Relaxed structures from a DFT study of Pt on Si's site at the 90° Shockley partial in Si (Fd-3m)

They can include metastable forms and reference structures, such as a clean host or a free molecule. Learned potentials proposed many of the starting structures, and made any amorphous part.

The defect in the dipole's cell (PtSi575, charge +2), relaxed in r2SCAN:
576
Lattice="18.8602 -18.9094 0.0129 21.0645 18.9094 -0.0214 0 0 15.3992" pbc="T T T"
Si 19.633 -16.153 0.026
Si 21.826 -15.353 0.024
Si 15.047 -13.022 0.022
Si 21.73 -12.993 0.016
Si 17.273 -12.221 0.021
Si 23.918 -12.167 0.012
Si 10.55 -9.871 0.02
Si 17.25 -9.85 0.015
Si 23.892 -9.824 0.007
Si 19.477 -9.062 0.011
Si 19.515 -6.696 0.011
Si 8.264 -5.887 0.013
Si 15.069 -5.9 0.006
Si 21.743 -5.905 0.004
Si 28.33 -5.945 0.01
Si 28.361 -3.608 0.003
Si 8.188 -3.514 0.003
Si 15.169 -3.533 0.005
Si 21.855 -3.542 0.005
Si 34.764 -3.542 0.026
Si 3.683 -2.76 0.026
Si 17.442 -2.758 0.003
Si 17.742 -0.407 0.012
Si 36.62 -0.429 0.032
Si 1.08 0.394 0.042
Si 20.263 2.75 0.004
Si 33.964 2.668 0.038
Si 7.341 2.788 0.004
Si 13.746 2.893 0.017
Si 29.339 3.426 0.037
Si 22.513 3.541 0.001
Si 36.195 3.51 0.017
Si 15.955 3.606 0.006
Si 29.365 5.823 0.019
Si 16.016 5.943 0.01
Si 22.622 5.903 0.004
Si 31.611 6.636 0.007
Si 18.225 6.717 0.003
Si 24.866 6.675 0.004
Si 24.897 9.045 0.005
Si 11.643 9.068 -0.01
Si 18.246 9.067 0.009
Si 13.848 9.838 0.026
Si 20.458 9.85 0.001
Si 27.132 9.825 0.015
Si 20.423 12.208 0.003
Si 27.107 12.202 0.005
Si 15.997 13.004 0.018
Si 22.635 12.992 0.001
Si 22.536 15.353 0.002
Si 18.096 16.135 0.01
Si 30.559 -2.869 0.102
Si 3.345 -0.401 0.088
Si 7.632 0.425 0.077
Si 13.82 12.175 0.057
Si 13.351 0.611 0.263
Si 31.168 -0.645 0.457
Si 11.137 0.614 1.257
Si 11.722 -3.429 1.808
Pt 33.157 -0.444 1.805
Si 10.579 2.865 1.761
Si 18.413 -12.994 1.942
Si 25.025 -12.956 1.923
Si 13.893 -12.26 1.947
Si 20.622 -12.203 1.938
Si 13.892 -9.867 1.934
Si 20.592 -9.843 1.933
Si 27.193 -9.809 1.905
Si 16.129 -9.067 1.941
Si 29.415 -9.075 1.924
Si 9.433 -9.045 1.946
Si 22.801 -9.044 1.932
Si 16.166 -6.689 1.942
Si 22.834 -6.69 1.929
Si 29.414 -6.748 1.928
Si 9.438 -6.641 1.933
Si 18.411 -5.91 1.936
Si 25.051 -5.909 1.919
Si 11.688 -5.828 1.871
Si 25.148 -3.554 1.92
Si 18.52 -3.544 1.939
Si 20.77 -2.752 1.925
Si 27.371 -2.792 1.942
Si 14.058 -2.704 1.909
Si 21.055 -0.398 1.908
Si 27.691 -0.443 1.854
Si 23.329 0.387 1.852
Si 37.697 0.393 1.939
Si 23.628 2.739 1.913
Si 4.076 2.76 1.938
Si 16.968 2.756 1.936
Si 19.193 3.547 1.93
Si 25.921 3.487 1.905
Si 6.231 3.608 1.907
Si 12.714 3.73 1.92
Si 32.721 5.8 1.935
Si 19.298 5.906 1.929
Si 25.993 5.866 1.917
Si 12.735 6.038 1.93
Si 14.95 6.744 1.933
Si 21.523 6.696 1.926
Si 8.347 6.774 1.862
Si 28.27 9.026 1.938
Si 14.953 9.074 1.945
Si 21.558 9.058 1.929
Si 23.784 9.843 1.927
Si 17.15 9.864 1.93
Si 17.112 12.214 1.931
Si 23.759 12.21 1.928
Si 19.313 12.99 1.929
Si 25.984 13.005 1.93
Si 19.211 15.341 1.93
Si 21.4 16.142 1.925
Si 21.073 18.5 1.931
Si 16.313 -16.157 1.953
Si 18.517 -15.352 1.95
Si 31.61 -5.959 2.014
Si 4.836 -3.537 1.954
Si 7.061 -2.71 1.96
Si 33.717 -2.71 1.975
Si 14.531 -0.375 2.01
Si 4.48 0.411 2.006
Si 16.748 0.4 1.959
Si 30.406 2.636 2.017
Si 32.737 3.387 1.96
Si 28.254 6.626 1.956
Si 31.565 -3.61 2.071
Si 6.792 -0.343 2.11
Si 29.943 0.3 2.268
Si 11.235 -0.344 3.464
Si 34.378 0.255 3.73
Si 26.558 0.364 3.736
Si 9.472 3.682 3.696
Si 26.088 -9.07 3.836
Si 12.775 -9.036 3.85
Si 26.093 -6.742 3.846
Si 12.792 -6.636 3.827
Si 21.853 -3.546 3.846
Si 24.081 -2.758 3.838
Si 10.662 -2.652 3.755
Si 24.327 -0.404 3.802
Si 33.994 2.64 3.843
Si 13.685 2.781 3.827
Si 22.526 3.538 3.837
Si 36.205 3.511 3.849
Si 22.633 5.904 3.845
Si 9.451 6.008 3.765
Si 24.879 6.681 3.839
Si 11.644 6.778 3.85
Si 24.914 9.058 3.846
Si 27.15 12.25 3.849
Si 22.521 15.343 3.85
Si 19.641 -16.148 3.875
Si 21.832 -15.347 3.873
Si 15.057 -13.025 3.866
Si 21.729 -12.993 3.863
Si 17.281 -12.223 3.866
Si 23.924 -12.197 3.857
Si 10.547 -9.873 3.868
Si 17.257 -9.854 3.861
Si 23.887 -9.851 3.854
Si 19.482 -9.064 3.858
Si 19.519 -6.701 3.855
Si 28.308 -6.04 3.85
Si 15.053 -5.874 3.864
Si 21.744 -5.905 3.851
Si 8.326 -5.807 3.866
Si 28.325 -3.735 3.86
Si 34.809 -3.556 3.878
Si 15.128 -3.496 3.87
Si 8.314 -3.392 3.857
Si 3.661 -2.768 3.87
Si 17.42 -2.745 3.863
Si 3.332 -0.407 3.875
Si 17.726 -0.394 3.919
Si 36.655 -0.416 3.868
Si 1.098 0.401 3.858
Si 13.432 0.424 3.901
Si 19.996 0.396 3.864
Si 26.998 2.696 3.863
Si 20.275 2.75 3.851
Si 7.296 2.891 3.858
Si 15.901 3.555 3.854
Si 29.36 5.813 3.909
Si 15.993 5.908 3.858
Si 31.607 6.634 3.861
Si 18.207 6.694 3.851
Si 18.236 9.049 3.851
Si 11.64 9.1 3.856
Si 13.857 9.833 3.872
Si 20.448 9.838 3.854
Si 27.153 9.857 3.854
Si 13.843 12.162 3.902
Si 20.417 12.196 3.854
Si 16.017 12.995 3.856
Si 22.626 12.984 3.851
Si 18.129 16.143 3.863
Si 30.456 -2.874 4.022
Si 29.334 3.411 3.962
Si 7.704 0.601 4.125
Si 29.943 -0.621 4.508
Si 9.907 0.603 5.126
Si 27.717 -0.604 5.501
Si 10.447 2.849 5.629
Si 11.711 -3.438 5.74
Si 23.315 0.401 5.748
Si 8.357 6.747 5.714
Si 16.305 -16.156 5.803
Si 18.513 -15.356 5.801
Si 18.41 -12.996 5.794
Si 25.02 -12.945 5.796
Si 13.938 -12.212 5.788
Si 20.621 -12.209 5.79
Si 13.912 -9.835 5.773
Si 20.585 -9.85 5.786
Si 27.194 -9.828 5.758
Si 16.146 -9.052 5.783
Si 22.794 -9.059 5.777
Si 29.401 -9.062 5.791
Si 9.43 -9.048 5.792
Si 16.179 -6.683 5.778
Si 22.817 -6.709 5.779
Si 29.401 -6.74 5.798
Si 9.435 -6.648 5.789
Si 31.607 -5.992 5.839
Si 18.422 -5.908 5.778
Si 25.029 -5.939 5.769
Si 11.682 -5.835 5.765
Si 4.821 -3.552 5.786
Si 25.093 -3.601 5.771
Si 18.533 -3.546 5.776
Si 27.301 -2.885 5.758
Si 20.782 -2.751 5.771
Si 33.718 -2.78 5.806
Si 7.033 -2.711 5.774
Si 14.018 -2.698 5.817
Si 21.073 -0.398 5.778
Si 33.467 -0.416 5.75
Si 4.319 0.405 5.83
Si 16.59 0.405 5.842
Si 37.756 0.403 5.769
Si 16.955 2.749 5.782
Si 4.077 2.771 5.787
Si 23.607 2.754 5.772
Si 19.189 3.54 5.771
Si 25.88 3.524 5.766
Si 32.867 3.491 5.785
Si 6.238 3.627 5.802
Si 12.66 3.584 5.753
Si 12.703 5.93 5.761
Si 19.296 5.903 5.775
Si 25.976 5.892 5.774
Si 32.785 5.869 5.775
Si 14.916 6.701 5.78
Si 21.525 6.686 5.771
Si 28.231 6.661 5.802
Si 14.937 9.044 5.794
Si 21.559 9.05 5.775
Si 28.26 9.047 5.785
Si 17.143 9.833 5.773
Si 23.785 9.831 5.773
Si 17.118 12.181 5.771
Si 23.755 12.199 5.773
Si 19.315 12.984 5.781
Si 25.977 12.991 5.773
Si 19.225 15.339 5.786
Si 21.416 16.144 5.782
Si 21.138 18.511 5.779
Si 31.589 -3.671 5.888
Si 6.528 -0.376 5.886
Si 14.268 -0.336 5.946
Si 30.639 2.673 5.878
Si 31.267 0.371 6.151
Si 9.812 -0.377 7.314
Si 26.768 0.335 7.507
Si 10.411 -2.684 7.599
Si 24.451 -0.407 7.623
Si 34.534 0.376 7.644
Si 9.465 3.672 7.588
Si 9.44 5.995 7.641
Si 19.642 -16.149 7.729
Si 21.834 -15.35 7.725
Si 15.068 -12.996 7.72
Si 21.735 -12.989 7.716
Si 17.289 -12.204 7.72
Si 23.922 -12.163 7.712
Si 10.549 -9.869 7.716
Si 17.258 -9.837 7.714
Si 23.896 -9.818 7.707
Si 12.784 -9.056 7.699
Si 19.484 -9.054 7.71
Si 26.106 -9.038 7.682
Si 12.814 -6.67 7.676
Si 19.517 -6.69 7.709
Si 26.127 -6.697 7.695
Si 8.262 -5.887 7.713
Si 15.069 -5.899 7.705
Si 21.744 -5.902 7.703
Si 28.34 -5.929 7.714
Si 28.385 -3.584 7.718
Si 34.81 -3.632 7.7
Si 8.186 -3.513 7.703
Si 15.168 -3.532 7.704
Si 21.852 -3.539 7.703
Si 3.689 -2.761 7.729
Si 17.441 -2.757 7.7
Si 24.085 -2.751 7.691
Si 17.743 -0.406 7.708
Si 36.739 -0.411 7.698
Si 19.982 0.399 7.684
Si 27.025 2.695 7.656
Si 34.017 2.705 7.725
Si 7.338 2.787 7.704
Si 20.261 2.752 7.702
Si 13.746 2.893 7.715
Si 29.333 3.432 7.73
Si 22.511 3.542 7.696
Si 36.227 3.549 7.714
Si 15.955 3.606 7.703
Si 29.362 5.828 7.714
Si 16.017 5.943 7.706
Si 22.62 5.903 7.702
Si 31.609 6.638 7.697
Si 11.646 6.739 7.681
Si 18.226 6.716 7.7
Si 24.864 6.676 7.701
Si 24.896 9.045 7.704
Si 11.643 9.06 7.688
Si 18.248 9.066 7.704
Si 13.851 9.826 7.721
Si 20.46 9.845 7.702
Si 27.13 9.827 7.712
Si 20.427 12.202 7.705
Si 27.106 12.204 7.704
Si 16.025 12.944 7.697
Si 22.639 12.99 7.702
Si 22.542 15.351 7.706
Si 18.111 16.133 7.703
Si 30.599 -2.853 7.842
Si 3.363 -0.4 7.797
Si 1.11 0.399 7.758
Si 7.627 0.423 7.779
Si 13.828 12.158 7.752
Si 13.352 0.61 7.962
Si 31.142 -0.607 8.332
Si 11.137 0.612 8.956
Si 33.334 -0.606 9.367
Si 11.722 -3.428 9.508
Si 27.595 -0.424 9.548
Si 23.316 0.39 9.549
Si 10.579 2.863 9.46
Si 18.417 -12.988 9.643
Si 25.02 -12.962 9.624
Si 13.892 -12.256 9.642
Si 20.626 -12.201 9.639
Si 13.89 -9.864 9.632
Si 20.592 -9.841 9.633
Si 27.184 -9.822 9.604
Si 16.129 -9.065 9.64
Si 29.404 -9.097 9.621
Si 9.433 -9.046 9.644
Si 22.802 -9.044 9.632
Si 29.399 -6.778 9.625
Si 16.164 -6.688 9.641
Si 22.831 -6.69 9.628
Si 9.438 -6.641 9.633
Si 18.41 -5.909 9.635
Si 25.047 -5.91 9.618
Si 11.689 -5.828 9.571
Si 25.138 -3.555 9.618
Si 18.516 -3.543 9.637
Si 33.745 -2.893 9.636
Si 20.765 -2.751 9.623
Si 27.354 -2.784 9.641
Si 14.059 -2.703 9.608
Si 21.047 -0.397 9.606
Si 37.722 0.405 9.645
Si 23.621 2.742 9.611
Si 4.073 2.758 9.642
Si 16.969 2.757 9.635
Si 32.727 3.389 9.631
Si 19.194 3.55 9.63
Si 25.912 3.491 9.603
Si 6.229 3.603 9.609
Si 12.714 3.727 9.62
Si 32.716 5.801 9.622
Si 19.296 5.91 9.631
Si 25.99 5.869 9.616
Si 12.735 6.034 9.629
Si 28.249 6.634 9.65
Si 14.952 6.737 9.632
Si 21.523 6.694 9.628
Si 8.342 6.764 9.562
Si 28.268 9.031 9.635
Si 14.955 9.064 9.642
Si 21.557 9.057 9.632
Si 17.155 9.85 9.632
Si 23.784 9.842 9.629
Si 17.119 12.193 9.636
Si 23.758 12.209 9.632
Si 19.315 12.987 9.63
Si 25.983 13.003 9.632
Si 19.211 15.34 9.628
Si 21.402 16.141 9.627
Si 21.089 18.502 9.642
Si 16.32 -16.146 9.653
Si 18.525 -15.347 9.652
Si 31.594 -6.014 9.712
Si 4.835 -3.538 9.659
Si 7.062 -2.711 9.663
Si 14.533 -0.374 9.709
Si 4.478 0.409 9.721
Si 16.752 0.401 9.658
Si 30.377 2.649 9.715
Si 31.572 -3.691 9.772
Si 6.791 -0.344 9.817
Si 29.788 0.342 9.963
Si 11.237 -0.345 11.164
Si 34.263 0.346 11.355
Si 26.507 0.371 11.45
Si 9.472 3.679 11.396
Si 26.085 -9.074 11.535
Si 12.775 -9.036 11.55
Si 26.087 -6.745 11.544
Si 12.792 -6.636 11.527
Si 28.303 -6.045 11.543
Si 28.323 -3.738 11.546
Si 21.845 -3.548 11.545
Si 24.069 -2.758 11.535
Si 10.663 -2.652 11.456
Si 24.292 -0.402 11.51
Si 36.561 -0.417 11.5
Si 33.98 2.705 11.528
Si 13.687 2.782 11.528
Si 22.526 3.537 11.54
Si 36.203 3.532 11.544
Si 22.633 5.903 11.547
Si 9.448 6.004 11.464
Si 24.879 6.68 11.541
Si 11.643 6.77 11.55
Si 24.914 9.058 11.548
Si 18.102 16.146 11.547
Si 19.636 -16.149 11.581
Si 21.829 -15.35 11.577
Si 15.058 -13.012 11.563
Si 21.725 -12.995 11.566
Si 17.282 -12.217 11.565
Si 23.921 -12.2 11.558
Si 10.547 -9.876 11.566
Si 17.257 -9.85 11.56
Si 23.884 -9.853 11.554
Si 19.482 -9.064 11.558
Si 19.517 -6.7 11.555
Si 15.053 -5.874 11.564
Si 21.74 -5.906 11.551
Si 8.327 -5.809 11.567
Si 34.806 -3.606 11.59
Si 15.128 -3.496 11.57
Si 8.315 -3.393 11.558
Si 3.656 -2.769 11.575
Si 17.421 -2.744 11.564
Si 3.32 -0.408 11.591
Si 17.727 -0.393 11.621
Si 1.079 0.397 11.583
Si 13.434 0.424 11.601
Si 19.999 0.396 11.568
Si 26.98 2.7 11.563
Si 20.275 2.751 11.552
Si 7.297 2.889 11.56
Si 15.903 3.555 11.556
Si 29.35 5.829 11.604
Si 15.993 5.909 11.56
Si 31.605 6.629 11.557
Si 18.206 6.697 11.557
Si 11.637 9.089 11.555
Si 18.233 9.054 11.563
Si 13.858 9.812 11.572
Si 20.447 9.839 11.557
Si 27.154 9.856 11.556
Si 13.841 12.132 11.6
Si 20.411 12.197 11.559
Si 27.151 12.248 11.551
Si 16.018 12.963 11.566
Si 22.622 12.984 11.555
Si 22.514 15.345 11.555
Si 30.46 -2.881 11.698
Si 29.309 3.436 11.652
Si 7.707 0.6 11.828
Si 29.879 -0.63 12.141
Si 9.911 0.603 12.827
Si 27.691 -0.62 13.189
Si 10.449 2.849 13.33
Si 11.712 -3.439 13.441
Si 27.285 -2.9 13.446
Si 33.376 -0.411 13.351
Si 8.355 6.744 13.413
Si 16.279 -16.162 13.499
Si 18.494 -15.366 13.502
Si 18.4 -13.004 13.495
Si 25.019 -12.947 13.497
Si 13.932 -12.215 13.488
Si 20.611 -12.216 13.491
Si 20.579 -9.856 13.486
Si 13.911 -9.837 13.474
Si 27.19 -9.832 13.457
Si 9.432 -9.052 13.493
Si 16.145 -9.054 13.483
Si 22.788 -9.065 13.478
Si 29.398 -9.068 13.488
Si 9.437 -6.651 13.489
Si 16.178 -6.685 13.479
Si 22.811 -6.716 13.478
Si 29.393 -6.748 13.491
Si 31.601 -6.009 13.527
Si 18.421 -5.909 13.479
Si 25.021 -5.948 13.468
Si 11.683 -5.836 13.466
Si 4.82 -3.553 13.487
Si 25.08 -3.61 13.465
Si 18.533 -3.547 13.478
Si 20.782 -2.752 13.474
Si 33.684 -2.77 13.477
Si 7.033 -2.712 13.475
Si 14.019 -2.698 13.518
Si 21.072 -0.4 13.487
Si 4.321 0.404 13.533
Si 16.591 0.405 13.544
Si 23.313 0.4 13.466
Si 37.626 0.383 13.461
Si 16.956 2.749 13.484
Si 4.076 2.77 13.489
Si 23.606 2.753 13.476
Si 19.19 3.539 13.474
Si 25.879 3.523 13.474
Si 32.843 3.494 13.488
Si 6.238 3.625 13.503
Si 12.661 3.585 13.454
Si 12.703 5.93 13.463
Si 19.297 5.902 13.478
Si 25.977 5.891 13.477
Si 32.779 5.871 13.481
Si 14.916 6.701 13.485
Si 21.525 6.686 13.472
Si 28.231 6.662 13.507
Si 14.935 9.043 13.502
Si 21.558 9.05 13.477
Si 28.261 9.047 13.488
Si 17.136 9.843 13.49
Si 23.785 9.831 13.474
Si 17.104 12.196 13.498
Si 23.754 12.199 13.474
Si 19.302 12.993 13.482
Si 25.977 12.99 13.474
Si 19.202 15.351 13.479
Si 21.396 16.147 13.483
Si 21.057 18.506 13.481
Si 31.573 -3.693 13.57
Si 6.529 -0.377 13.588
Si 14.268 -0.336 13.647
Si 30.61 2.696 13.551
Si 31.184 0.389 13.74
Si 9.815 -0.377 15.012
Si 26.807 0.322 15.223
Si 10.412 -2.685 15.298
Si 24.474 -0.411 15.333
Si 34.346 0.286 15.348
Si 9.467 3.675 15.288
Si 9.441 5.998 15.342
Si 12.784 -9.058 15.401
Si 26.1 -9.045 15.382
Si 12.814 -6.672 15.377
Si 26.12 -6.707 15.394
Si 24.09 -2.754 15.392
Si 19.981 0.397 15.39
Si 27.034 2.687 15.359
Si 11.647 6.744 15.382
